Relaxed point defects in Mg3ZnTe4 (P-43m)

Each is one defect in a periodic cell, named by the atoms that it adds and removes. Nearby atoms may have rearranged, and its site needn't be the most stable one. Unless it was free, the lattice is the bulk crystal's, which may come from another functional.

One interstitial H atom (HMg18Te24Zn6, charge +1), loosely relaxed in r2SCAN:
49
Lattice="-6.3781 -6.3781 6.3781 -6.3781 6.3781 6.3781 -6.3781 0 -12.7562" pbc="T T T"
Te -7.942 1.528 -7.931
Mg -9.429 -3.051 -6.476
Zn -6.357 0.026 -6.379
Mg -9.573 3.148 -6.352
H -11.916 -5.484 -5.527
Te -7.881 -1.504 -4.807
Te -11.217 1.513 -4.84
Te -4.838 1.569 -4.85
Te -10.918 -4.533 -4.54
Mg -9.556 0.018 -3.179
Mg -3.235 -0.01 -3.237
Mg -12.73 3.144 -3.193
Mg -6.384 3.183 -3.191
Mg -12.858 -3.052 -3.054
Te -11.187 -1.505 -1.508
Te -4.823 -1.542 -1.546
Te -14.299 1.527 -1.55
Te -7.924 1.555 -1.542
Te -11.232 4.815 -1.544
Mg -9.555 -3.18 0.014
Zn -12.738 0.025 0.034
Zn -6.394 -0.017 -0.022
Mg -9.572 3.18 0.006
Te -14.302 -1.559 1.523
Te -7.924 -1.538 1.55
Te -4.853 1.531 1.523
Te -7.933 4.831 1.545
Te -11.206 1.556 1.565
Mg -6.362 -3.186 3.146
Mg -6.403 3.152 3.149
Mg -9.567 -0.002 3.194
Mg -3.234 0.025 3.177
Mg -12.737 3.193 3.199
Mg -15.824 -0.109 3.311
Te -7.973 -4.801 4.784
Te -11.216 -1.551 4.818
Te -4.847 -1.551 4.817
Te -7.926 1.545 4.835
Te -4.81 4.789 4.791
Te -14.274 1.565 4.86
Zn -6.786 5.987 5.971
Mg -9.616 -3.185 6.392
Zn -12.755 -0.029 6.375
Zn -6.389 -0.005 6.366
Mg -9.605 3.152 6.363
Te -7.943 -1.549 7.907
Te -11.226 1.526 7.915
Te -7.963 4.79 7.951
Mg -9.569 0.024 9.537

One interstitial H atom (HMg36Te48Zn12, charge -1), relaxed in r2SCAN:
97
Lattice="6.3781 12.7562 6.3781 6.3781 6.3781 -12.7562 -6.3781 12.7562 -6.3781" pbc="T T T"
Te 1.321 20.664 -17.611
Mg 0.088 16.004 -15.935
Te 1.702 17.719 -14.46
Te 4.846 20.663 -14.079
Mg 3.182 16 -12.856
Zn 0.01 12.788 -12.762
Zn 0.088 19.087 -12.84
Mg -3.17 15.957 -12.748
Zn 6.413 19.089 -12.665
Mg 3.178 22.358 -12.698
Te 4.828 11.232 -11.243
Te 1.572 14.347 -11.248
Te 4.824 17.548 -11.186
Te -1.512 17.611 -11.242
Te 1.531 20.686 -11.208
Te 4.845 24.006 -11.192
Mg 6.314 9.588 -9.554
Mg 3.189 12.767 -9.609
Mg 9.565 12.812 -9.564
Mg 6.374 15.916 -9.563
Mg 0.009 15.962 -9.59
Mg 3.204 19.154 -9.589
Mg 6.386 22.338 -9.57
Mg 3.213 25.549 -9.554
Mg -3.186 12.772 -9.549
Te 1.598 11.15 -7.982
Te 4.825 7.905 -7.907
Te 7.934 11.207 -7.941
Te -1.489 14.281 -7.947
Te 4.822 14.287 -7.923
Te 1.567 17.606 -7.943
Te 7.917 17.568 -7.926
Te 4.845 20.688 -7.929
Te 1.559 23.993 -7.926
Te 7.929 23.985 -7.928
Te 4.866 27.105 -7.936
Mg 3.181 9.522 -6.356
Mg -3.186 9.571 -6.374
Zn 0.069 12.708 -6.446
Zn 6.372 12.734 -6.383
Mg 3.186 15.948 -6.377
Mg 9.55 15.917 -6.373
Zn 6.371 19.113 -6.377
Zn 12.653 19.094 -6.414
Zn 0.065 19.228 -6.444
Mg 9.56 22.325 -6.382
Mg 3.223 22.359 -6.384
Mg -2.886 15.651 -5.941
Te -1.497 11.201 -4.881
Te 1.559 14.273 -4.871
Te -1.509 17.816 -4.868
Te 1.541 7.881 -4.805
Te 4.811 11.213 -4.838
Te 7.903 14.288 -4.825
Te 11.174 17.547 -4.822
Te 4.819 17.59 -4.824
Te 1.6 20.72 -4.839
Te 7.92 20.666 -4.842
Te 4.853 23.992 -4.826
H -1.881 14.649 -4.488
Mg -2.896 13.191 -3.487
Mg -0.439 15.656 -3.483
Mg -3.17 6.387 -3.207
Mg -0.001 9.568 -3.193
Mg 6.384 9.597 -3.206
Mg 3.175 12.771 -3.18
Mg 6.365 15.944 -3.182
Mg 3.11 19.064 -3.151
Mg 9.563 19.128 -3.184
Mg 0.013 22.317 -3.197
Mg 6.358 22.289 -3.196
Mg 0.058 3.232 -3.125
Mg 3.172 6.299 -3.142
Te 1.403 17.446 -1.681
Te -1.515 7.901 -1.552
Te 4.834 7.955 -1.596
Te 4.799 20.647 -1.556
Te 1.548 11.208 -1.538
Te 4.822 14.312 -1.532
Te 7.917 17.584 -1.54
Te -1.531 20.695 -1.532
Te 1.537 23.971 -1.544
Te 1.698 4.69 -1.42
Zn 0.081 6.309 -0.062
Mg 3.121 15.986 -0.053
Zn 0.056 19.076 -0.068
Mg 3.202 9.558 -0.009
Zn 6.388 12.78 0.014
Zn 6.35 19.119 0.016
Te 1.538 7.935 1.528
Te 4.843 11.205 1.539
Te 1.549 20.664 1.523
Te 1.572 14.309 1.573
Te 7.933 14.323 1.557
Te 4.824 17.55 1.551
Mg 3.188 12.738 3.184
Te 4.799 14.311 4.796

One interstitial H atom (HMg36Te48Zn12, atomic moments summing to 0.6 μB), loosely relaxed in r2SCAN:
97
Lattice="6.3781 12.7562 6.3781 6.3781 6.3781 -12.7562 -6.3781 12.7562 -6.3781" pbc="T T T"
Te 1.945 21.099 -17.186
Mg 3.193 12.758 -15.938
Mg 3.192 25.514 -15.937
Mg 3.302 19.122 -15.827
Te 4.83 14.312 -14.299
Te 1.54 17.602 -14.304
Te 4.834 27.059 -14.296
Te 4.902 20.712 -14.229
Zn 6.375 12.762 -12.755
Mg 3.186 15.955 -12.754
Zn 0.013 12.769 -12.743
Zn 6.41 19.14 -12.722
Zn 0.008 19.156 -12.747
Mg 3.2 22.344 -12.739
Zn 6.393 25.527 -12.738
Te 4.826 11.208 -11.215
Te 1.554 14.317 -11.2
Te 7.924 14.3 -11.206
Te -1.542 17.6 -11.209
Te 4.839 17.59 -11.21
Te 1.556 20.696 -11.204
Te 4.843 23.985 -11.191
Te 7.936 27.071 -11.196
Mg 0.006 9.572 -9.562
Mg 3.186 12.759 -9.564
Mg -0.003 15.949 -9.567
Mg 6.366 15.935 -9.565
Mg 3.201 19.14 -9.57
Mg 6.386 22.334 -9.556
Mg 3.195 25.524 -9.55
Mg 6.373 28.704 -9.568
Mg 6.349 9.698 -9.443
Te 11.146 20.684 -7.986
Te 4.83 7.928 -7.93
Te 1.543 11.221 -7.916
Te -1.559 14.306 -7.923
Te 4.82 14.306 -7.913
Te 1.557 17.59 -7.94
Te 7.912 17.578 -7.928
Te 4.841 20.685 -7.924
Te 1.55 23.972 -7.92
Te 7.929 23.977 -7.912
Te 4.841 27.068 -7.908
Te 7.932 11.294 -7.835
Mg 3.191 3.194 -6.369
Zn 0.009 6.392 -6.361
Mg 3.185 9.571 -6.375
Zn 0.003 12.778 -6.367
Mg 9.52 15.903 -6.383
Mg 3.187 15.958 -6.373
Mg -3.069 16.076 -6.402
Zn 6.382 19.135 -6.374
Zn 0.056 19.176 -6.399
Mg 3.216 22.348 -6.383
Mg 9.562 22.311 -6.38
Zn 6.356 12.799 -6.319
H -5.609 13.51 -5.609
Te 1.596 20.694 -4.852
Te 1.55 7.939 -4.818
Te -1.554 11.224 -4.834
Te 4.815 11.213 -4.817
Te 1.547 14.317 -4.82
Te 7.901 14.316 -4.779
Te 11.135 17.519 -4.824
Te 4.833 17.595 -4.825
Te -1.461 17.675 -4.821
Te 7.923 20.681 -4.826
Te 4.849 23.982 -4.824
Mg 3.188 6.381 -3.188
Mg -0.004 9.577 -3.187
Mg 6.38 9.579 -3.187
Mg 3.182 12.762 -3.175
Mg 0.013 15.967 -3.176
Mg 6.37 15.97 -3.158
Mg 3.203 19.146 -3.18
Mg 9.562 19.131 -3.193
Mg -0.009 22.278 -3.234
Mg 3.18 25.509 -3.193
Te 4.84 7.926 -1.556
Te 1.551 23.895 -1.62
Te 1.537 4.83 -1.547
Te 1.543 11.211 -1.537
Te 4.829 14.305 -1.534
Te 1.562 17.607 -1.533
Te 7.93 17.604 -1.526
Te 4.846 20.69 -1.535
Mg 3.188 9.556 -0.01
Zn 6.378 12.754 0.006
Mg 3.198 15.956 0.01
Mg 3.185 22.325 -0.002
Te 4.825 11.198 1.535
Te 7.924 14.302 1.546
Te 1.556 14.322 1.558
Te 4.84 17.599 1.555
Mg 3.159 12.734 3.161
Mg 6.374 15.934 3.186
Zn 6.185 12.55 6.186
